Relaxed structures: P-3m1 SrZn2As2(10-11) on R-3m Sr3P2O8(01-15)

3 cells of SrZn2As2(10-11) on 2 of Sr3P2O8(01-15), with [01-1-1] along [12-3-1]; the film is strained by +4.5% and +2.1% in the plane and −1.2% along its normal. The learned potential PET-MAD placed the film on the substrate, for up to three pairs of terminations. DFT then relaxed up to 6 Å on each side of the interface, with the rest of the substrate held and the rest of the film rigid, and the same atoms of each slab alone.

The interface (42 As, 96 O, 24 P, 57 Sr and 42 Zn atoms), relaxed in r2SCAN+rVV10:
261
Lattice="2.6816 10.1603 0 -10.7265 0 0 0 0 53.76" pbc="T T F"
O -10.069 1.294 7.231
O -4.706 1.294 7.231
O -9.434 4.692 7.411
O -4.071 4.692 7.411
O -6.655 4.533 7.588
O -1.292 4.533 7.588
O -7.89 9.043 7.945
O -2.527 9.043 7.945
Sr -8.223 2.712 8.275
Sr -2.859 2.712 8.275
P -5.326 4.829 8.266
P 0.038 4.829 8.266
P -10.517 0.393 8.358
P -5.154 0.393 8.358
Sr -7.989 6.476 8.473
Sr -2.626 6.476 8.473
Sr -5.269 8.857 8.541
Sr 0.094 8.857 8.541
O -5.369 6.356 8.698
O -0.005 6.356 8.698
O -6.545 0.771 8.961
O -1.182 0.771 8.961
O -9.435 0.576 9.488
O -4.071 0.576 9.488
O -5.163 3.96 9.543
O 0.2 3.96 9.543
O -7.94 5.112 10.43
O -2.577 5.112 10.43
O -3.899 8.078 10.441
O 1.465 8.078 10.441
O -6.724 8.077 10.521
O -1.361 8.077 10.521
O -7.975 2.619 10.894
O -2.611 2.619 10.894
Sr -5.334 2.199 11.229
Sr 0.029 2.199 11.229
P -8.016 8.289 11.335
P -2.653 8.289 11.335
Sr -5.325 6.106 11.366
Sr 0.038 6.106 11.366
P -7.982 4.043 11.521
P -2.618 4.043 11.521
Sr -8.047 0.021 11.602
Sr -2.684 0.021 11.602
O -8.067 9.745 11.869
O -2.704 9.745 11.869
O -9.253 4.218 12.384
O -6.732 4.205 12.418
O -3.889 4.218 12.384
O -1.368 4.205 12.418
O -8.045 7.293 12.493
O -2.682 7.293 12.493
O -5.363 8.576 13.374
O 0 8.576 13.374
O -9.303 1.449 13.466
O -6.787 1.449 13.466
O -3.939 1.449 13.466
O -1.424 1.449 13.466
O -5.363 6.139 13.999
O 0 6.139 13.999
P -8.045 1.661 14.337
P -2.682 1.661 14.337
Sr -8.045 5.716 14.348
Sr -2.682 5.716 14.348
Sr -8.045 9.704 14.438
Sr -2.682 9.704 14.438
Sr -5.363 3.531 14.528
Sr 0 3.531 14.528
P -5.363 7.586 14.539
P 0 7.586 14.539
O -8.045 3.109 14.877
O -2.682 3.109 14.877
O -6.621 7.799 15.41
O -4.105 7.799 15.41
O -1.258 7.799 15.41
O 1.258 7.799 15.41
O -8.045 0.671 15.502
O -2.682 0.671 15.502
O -5.363 1.955 16.382
O 0 1.955 16.382
O -6.621 4.988 16.474
O -4.105 4.988 16.474
O -1.258 4.988 16.474
O 1.258 4.988 16.474
O -8.045 9.678 17.007
O -2.682 9.678 17.007
P -5.363 5.2 17.345
P 0 5.2 17.345
Sr -8.045 3.083 17.446
Sr -2.682 3.083 17.446
Sr -5.363 9.255 17.356
Sr 0 9.255 17.356
P -5.363 0.965 17.547
P 0 0.965 17.547
Sr -8.045 7.07 17.536
Sr -2.682 7.07 17.536
O -5.363 6.648 17.885
O 0 6.648 17.885
O -9.469 1.177 18.418
O -6.621 1.177 18.418
O -4.105 1.177 18.418
O -1.258 1.177 18.418
O -5.363 4.21 18.51
O 0 4.21 18.51
O -8.092 5.497 19.392
O -2.735 5.508 19.398
O -6.746 8.544 19.474
O -3.904 8.54 19.484
O -1.386 8.524 19.488
O 1.458 8.538 19.5
O -8.076 3.064 20.03
O -2.731 3.053 19.997
Sr -5.339 2.644 20.307
Sr 0.007 2.645 20.313
P -7.998 8.728 20.365
P -2.646 8.738 20.359
Sr 0.025 6.635 20.513
Sr -5.285 6.653 20.498
Sr -2.649 0.417 20.568
Sr -8.047 0.456 20.56
P -8.032 4.519 20.568
P -2.671 4.502 20.555
O -10.68 0.007 20.949
O -5.313 0.039 20.89
O -1.358 4.68 21.335
O -6.735 4.739 21.382
O -9.259 4.73 21.495
O -3.902 4.71 21.474
O -7.971 7.702 21.5
O -2.647 7.761 21.538
O -6.741 2.037 22.346
O -1.369 1.99 22.332
O -5.237 8.963 22.334
O 0.119 8.844 22.358
O -3.886 1.87 22.656
O -9.246 1.877 22.751
O -0.254 6.444 23.179
O -5.326 6.554 23.151
P -2.532 2.191 23.347
P -7.877 2.205 23.4
Sr -7.859 6.218 23.413
Sr -2.826 10.118 23.358
Sr -5.221 3.923 23.486
Sr 0.044 3.905 23.483
Sr 2.496 10.041 23.531
Sr -2.7 6.322 23.616
P -0.008 7.937 23.601
P -5.302 8.071 23.592
O -2.549 3.649 23.846
O -7.886 3.665 23.942
O 1.323 7.888 24.348
O -6.631 8.33 24.323
O -2.22 1.17 24.445
O -4.035 8.262 24.412
O -1.214 8.389 24.45
O -7.508 1.268 24.54
Zn -1.929 1.561 26.463
Zn -7.015 8.313 26.493
As -4.315 2.388 26.696
Sr -7.495 2.589 26.688
As -6.876 5.804 26.7
Zn -4.61 4.815 26.846
Sr -1.943 9.338 26.834
As 0.086 3.042 26.857
Sr 0.764 6.338 26.942
As -2.616 6.231 27.014
As 1.369 9.356 26.986
As -5.171 9.716 27.248
Zn -2.042 3.944 27.905
Zn -10.123 0.535 27.997
Zn -4.783 7.391 27.993
Zn -4.617 2.13 29.207
Zn -7.226 5.502 29.231
Zn 0.894 8.996 29.365
As -6.872 3.098 29.947
As 1.202 6.501 29.974
As -1.479 9.866 29.951
Sr 0.663 3.347 30.103
Sr -2.051 6.711 30.15
Sr -4.705 10.136 30.206
As -2.622 3.516 30.295
As -10.6 0.241 30.431
As -5.308 6.904 30.359
Zn -2.232 1.103 31.07
Zn -4.914 4.49 31.07
Zn -7.596 7.876 31.07
Zn -7.217 2.822 32.448
Zn 0.828 6.209 32.448
Zn -1.854 9.596 32.448
As -6.848 0.38 33.186
As -9.53 3.766 33.186
As -1.485 7.153 33.186
Sr -10.094 0.607 33.364
Sr -2.05 3.994 33.364
Sr -4.731 7.38 33.364
As -2.613 0.83 33.545
As -5.295 4.217 33.545
As -7.976 7.604 33.545
Zn -4.923 1.773 34.283
Zn -7.605 5.16 34.283
Zn 0.44 8.547 34.283
Zn -7.226 0.106 35.661
Zn 0.819 3.493 35.661
Zn -1.863 6.879 35.661
As -9.539 1.05 36.399
As -1.494 4.437 36.399
As -4.176 7.823 36.399
Sr -2.059 1.277 36.578
Sr -4.741 4.664 36.578
Sr -7.422 8.051 36.578
As -5.304 1.5 36.758
As -7.986 4.887 36.758
As 0.059 8.274 36.758
Zn -7.614 2.443 37.497
Zn 0.43 5.83 37.497
Zn -2.251 9.217 37.497
Zn -9.917 0.776 38.875
Zn -1.873 4.163 38.875
Zn -4.554 7.55 38.875
As -1.503 1.72 39.613
As -4.185 5.107 39.613
As -6.867 8.494 39.613
Sr -4.75 1.947 39.791
Sr -7.431 5.334 39.791
Sr 0.613 8.721 39.791
As -7.995 2.171 39.972
As 0.05 5.557 39.972
As -2.632 8.944 39.972
Zn 0.421 3.114 40.71
Zn -2.261 6.5 40.71
Zn -4.942 9.887 40.71
Zn -1.882 1.446 42.088
Zn -4.564 4.833 42.088
Zn -7.245 8.22 42.088
As -4.197 2.373 42.787
As -6.879 5.76 42.787
As 1.166 9.146 42.787
Sr -7.437 2.597 42.999
Sr 0.608 5.983 42.999
Sr -2.074 9.37 42.999
As 0.038 2.836 43.196
As -2.643 6.223 43.196
As -5.325 9.61 43.196
Zn -10.344 0.386 43.909
Zn -2.299 3.773 43.909
Zn -4.981 7.16 43.909
Zn -4.717 1.943 45.184
Zn -7.399 5.33 45.184
Zn 0.646 8.716 45.184
As -6.936 2.969 46.105
As 1.109 6.356 46.105
As -1.573 9.742 46.105
Sr 0.55 3.219 46.245
Sr -2.132 6.606 46.245
Sr -4.813 9.993 46.245
As 0.011 0.094 46.394
As -2.671 3.481 46.394
As -5.352 6.867 46.394
Zn -2.32 1.024 46.507
Zn -5.001 4.411 46.507
Zn -7.683 7.797 46.507

The strained slab of P-3m1 SrZn2As2(10-11) alone (42 As, 21 Sr and 42 Zn atoms), relaxed in r2SCAN+rVV10:
105
Lattice="2.6816 10.1603 0 -10.7265 0 0 0 0 33.6" pbc="T T F"
Zn -1.813 1.535 6.912
Zn -4.495 4.922 6.911
Zn -7.176 8.309 6.911
As -4.146 2.464 6.977
As -6.827 5.851 6.977
As 1.218 9.238 6.976
Sr -7.337 2.738 7.143
Sr 0.708 6.125 7.143
Sr -1.974 9.511 7.143
As 0.132 2.98 7.27
As -2.55 6.366 7.27
As -5.232 9.753 7.27
Zn -10.107 0.634 8.185
Zn -2.063 4.02 8.185
Zn -4.745 7.407 8.185
Zn -4.522 2.173 9.458
Zn -7.204 5.56 9.458
Zn 0.841 8.947 9.458
As -6.845 3.117 10.187
As 1.199 6.504 10.187
As -1.482 9.89 10.187
Sr 0.64 3.357 10.381
Sr -2.042 6.744 10.381
Sr -4.723 10.13 10.381
As -10.654 0.186 10.582
As -2.61 3.573 10.582
As -5.291 6.96 10.582
Zn -2.236 1.119 11.291
Zn -4.918 4.506 11.291
Zn -7.599 7.893 11.291
Zn -7.221 2.839 12.67
Zn 0.824 6.226 12.67
Zn -1.857 9.612 12.67
As -6.852 0.396 13.408
As -9.533 3.783 13.408
As -1.488 7.17 13.408
Sr -10.098 0.623 13.586
Sr -2.053 4.01 13.586
Sr -4.735 7.397 13.586
As -2.617 0.847 13.766
As -5.298 4.233 13.766
As -7.98 7.62 13.766
Zn -4.927 1.79 14.505
Zn -7.609 5.176 14.505
Zn 0.436 8.563 14.505
Zn -7.23 0.122 15.883
Zn 0.815 3.509 15.883
Zn -1.867 6.896 15.883
As -9.543 1.066 16.621
As -1.498 4.453 16.621
As -4.179 7.84 16.621
Sr -2.062 1.294 16.8
Sr -4.744 4.68 16.8
Sr -7.426 8.067 16.8
As -5.308 1.517 16.98
As -7.99 4.904 16.98
As 0.055 8.29 16.98
Zn -7.618 2.46 17.718
Zn 0.427 5.847 17.718
Zn -2.255 9.233 17.718
Zn -9.921 0.792 19.096
Zn -1.876 4.179 19.096
Zn -4.558 7.566 19.096
As -1.507 1.737 19.834
As -4.189 5.123 19.834
As -6.87 8.51 19.834
Sr -4.754 1.964 20.013
Sr -7.435 5.351 20.013
Sr 0.61 8.737 20.013
As -7.999 2.187 20.193
As 0.046 5.574 20.193
As -2.636 8.961 20.193
Zn 0.417 3.13 20.932
Zn -2.264 6.517 20.932
Zn -4.946 9.904 20.932
Zn -1.886 1.463 22.31
Zn -4.567 4.849 22.31
Zn -7.249 8.236 22.31
As -4.201 2.389 23.009
As -6.883 5.776 23.009
As 1.162 9.163 23.009
Sr -7.44 2.613 23.221
Sr 0.604 6 23.221
Sr -2.077 9.387 23.221
As 0.035 2.853 23.418
As -2.647 6.239 23.418
As -5.329 9.626 23.418
Zn -10.348 0.403 24.131
Zn -2.303 3.789 24.131
Zn -4.985 7.176 24.131
Zn -4.721 1.959 25.405
Zn -7.403 5.346 25.405
Zn 0.642 8.733 25.405
As -6.94 2.986 26.327
As 1.105 6.372 26.327
As -1.577 9.759 26.327
Sr 0.546 3.236 26.467
Sr -2.135 6.623 26.467
Sr -4.817 10.009 26.467
As 0.007 0.11 26.616
As -2.674 3.497 26.616
As -5.356 6.884 26.616
Zn -2.323 1.04 26.728
Zn -5.005 4.427 26.728
Zn -7.686 7.814 26.728
